Relaxed structures: F-43m BN(110) on P42/m PdS(101)

6 cells of BN(110) on 1 of PdS(101), with [1-1-1] along [010]; the film is strained by +4.5% and +3.1% in the plane and −0.7% along its normal. The learned potential PET-MAD placed the film on the substrate, for up to three pairs of terminations. DFT then relaxed up to 6 Å on each side of the interface, with the rest of the substrate held and the rest of the film rigid, and the same atoms of each slab alone.

The interface (B66N66Pd40S40), relaxed in r2SCAN+rVV10:
212
Lattice="6.4478 0 0 0 9.2379 0 0 0 50.4" pbc="T T F"
S 4.444 3.165 6.51
S 1.29 2.701 6.703
Pd 2.683 4.345 7.446
Pd 3.212 1.662 7.831
Pd 6.192 4.043 7.828
S 5.13 0.499 8.498
S 4.391 5.277 8.69
Pd 4.626 7.566 8.943
S 1.228 5.336 9.224
Pd 1.608 7.619 9.192
S 1.868 0.654 9.36
Pd 6.355 1.709 10.075
Pd 2.976 4.091 10.24
S 4.401 2.461 11.117
S 5.215 7.052 11.12
Pd 6.428 5.062 11.244
Pd 3.186 0.486 11.286
S 1.209 3.124 11.455
S 1.985 7.767 11.485
Pd 3.426 6.184 12.392
Pd 0 8.527 12.427
S 4.464 0.26 13.223
S 5.201 4.874 13.219
Pd 4.787 2.583 13.437
Pd 1.661 2.865 13.726
S 1.247 0.575 13.945
S 1.984 5.189 13.94
Pd 0 6.159 14.736
Pd 3.022 8.502 14.771
S 5.201 2.306 15.721
S 4.464 6.93 15.726
Pd 0 0.355 15.89
Pd 3.224 4.974 15.89
S 1.984 3.019 16.055
S 1.247 7.643 16.06
Pd 3.426 1.447 17.01
Pd 0 3.79 17.045
S 5.201 0.136 17.836
S 4.464 4.76 17.841
Pd 4.787 7.084 18.054
Pd 1.661 7.366 18.344
S 1.984 0.452 18.557
S 1.247 5.075 18.562
Pd 0 1.421 19.353
Pd 3.022 3.765 19.388
S 4.464 2.192 20.343
S 5.201 6.807 20.339
Pd 3.224 0.237 20.508
Pd 0 4.856 20.508
S 1.247 2.905 20.677
S 1.984 7.52 20.672
Pd 3.426 5.947 21.627
Pd 0 8.29 21.662
S 4.464 0.022 22.458
S 5.201 4.637 22.453
Pd 4.787 2.346 22.672
Pd 1.661 2.628 22.961
S 1.247 0.338 23.18
S 1.984 4.952 23.175
Pd 0 5.922 23.971
Pd 3.022 8.265 24.006
S 4.469 6.706 24.947
S 5.197 2.065 24.961
Pd 0.012 0.136 25.15
Pd 3.244 4.743 25.12
S 2.04 2.725 25.286
S 1.249 7.411 25.26
Pd 3.462 1.126 26.288
Pd 0.065 3.476 26.281
S 4.571 4.597 27.013
S 5.277 9.161 27.154
Pd 5.002 6.855 27.259
Pd 1.629 6.929 27.499
S 1.387 4.688 27.803
S 2.147 9.155 27.847
Pd 0.307 1.189 28.452
Pd 3.276 3.558 28.617
S 5.412 2.981 29.406
Pd 0.078 5.113 29.559
S 1.936 1.948 29.838
B 5.761 2.465 31.214
N 5.187 1.057 31.321
N 1.03 2.671 31.27
N 3.078 4.28 31.308
N 5.251 5.781 31.292
N 0.919 7.3 31.327
N 3.068 8.78 31.342
B 3.719 0.882 31.439
B 1.587 4.137 31.385
B 3.765 5.558 31.5
B 5.922 7.112 31.528
B 1.62 8.611 31.498
N 0.953 0.333 32.485
B 5.787 0.306 32.479
B 1.531 1.84 32.521
N 3.107 1.853 32.506
B 3.667 3.378 32.469
N 5.27 3.385 32.466
N 0.953 4.939 32.515
B 5.815 4.898 32.496
B 1.512 6.46 32.492
N 3.114 6.479 32.502
B 3.656 7.99 32.492
N 5.252 8.012 32.513
B 3.668 1.072 33.809
N 5.271 1.068 33.81
N 0.968 2.611 33.787
B 5.8 2.607 33.778
B 1.514 4.146 33.807
N 3.123 4.143 33.802
B 3.661 5.677 33.819
N 5.269 5.678 33.802
N 0.974 7.225 33.811
B 5.812 7.226 33.819
B 1.518 8.771 33.815
N 3.122 8.763 33.818
N 0.969 0.299 35.062
B 5.805 0.303 35.062
B 1.507 1.843 35.062
N 3.119 1.839 35.062
B 3.656 3.382 35.062
N 5.268 3.379 35.062
N 0.969 4.918 35.062
B 5.805 4.922 35.062
B 1.507 6.462 35.062
N 3.119 6.458 35.062
B 3.656 8.001 35.062
N 5.268 7.998 35.062
B 3.656 1.073 36.331
N 5.268 1.069 36.33
N 0.969 2.609 36.33
B 5.805 2.612 36.331
N 3.119 4.149 36.33
B 1.507 4.152 36.331
B 3.656 5.692 36.331
N 5.268 5.688 36.33
N 0.969 7.228 36.33
B 5.805 7.231 36.331
B 1.507 8.771 36.331
N 3.119 8.767 36.33
N 0.969 0.299 37.598
B 5.805 0.303 37.599
B 1.507 1.843 37.599
N 3.119 1.839 37.598
B 3.656 3.382 37.599
N 5.268 3.379 37.598
N 0.969 4.918 37.598
B 5.805 4.922 37.599
B 1.507 6.462 37.599
N 3.119 6.458 37.598
B 3.656 8.001 37.599
N 5.268 7.998 37.598
B 3.656 1.073 38.867
N 5.268 1.069 38.867
N 0.969 2.609 38.867
B 5.805 2.612 38.867
N 3.119 4.149 38.867
B 1.507 4.152 38.867
B 3.656 5.692 38.867
N 5.268 5.688 38.867
N 0.969 7.228 38.867
B 5.805 7.231 38.867
B 1.507 8.771 38.867
N 3.119 8.767 38.867
N 0.969 0.299 40.135
B 5.805 0.303 40.135
B 1.507 1.843 40.135
N 3.119 1.839 40.135
B 3.656 3.382 40.135
N 5.268 3.379 40.135
N 0.969 4.918 40.135
B 5.805 4.922 40.135
B 1.507 6.462 40.135
N 3.119 6.458 40.135
B 3.656 8.001 40.135
N 5.268 7.998 40.135
B 3.66 1.067 41.377
N 5.27 1.068 41.389
N 0.972 2.608 41.389
B 5.81 2.606 41.377
B 1.511 4.146 41.377
N 3.121 4.147 41.389
B 3.66 5.685 41.377
N 5.27 5.687 41.389
N 0.972 7.227 41.389
B 5.81 7.225 41.377
B 1.511 8.765 41.377
N 3.121 8.766 41.389
N 0.953 0.328 42.711
B 5.809 0.3 42.722
B 1.511 1.84 42.722
N 3.102 1.867 42.711
B 3.66 3.38 42.722
N 5.251 3.407 42.711
N 0.953 4.947 42.711
B 5.809 4.919 42.722
B 1.511 6.459 42.722
N 3.102 6.486 42.711
B 3.66 7.999 42.722
N 5.251 8.026 42.711
B 3.77 0.911 43.682
B 5.92 2.451 43.682
B 1.621 3.99 43.682
B 3.77 5.53 43.682
B 5.92 7.069 43.682
B 1.621 8.609 43.682
N 5.221 1.147 43.883
N 0.923 2.686 43.883
N 3.072 4.226 43.883
N 5.221 5.766 43.883
N 0.923 7.305 43.883
N 3.072 8.845 43.883
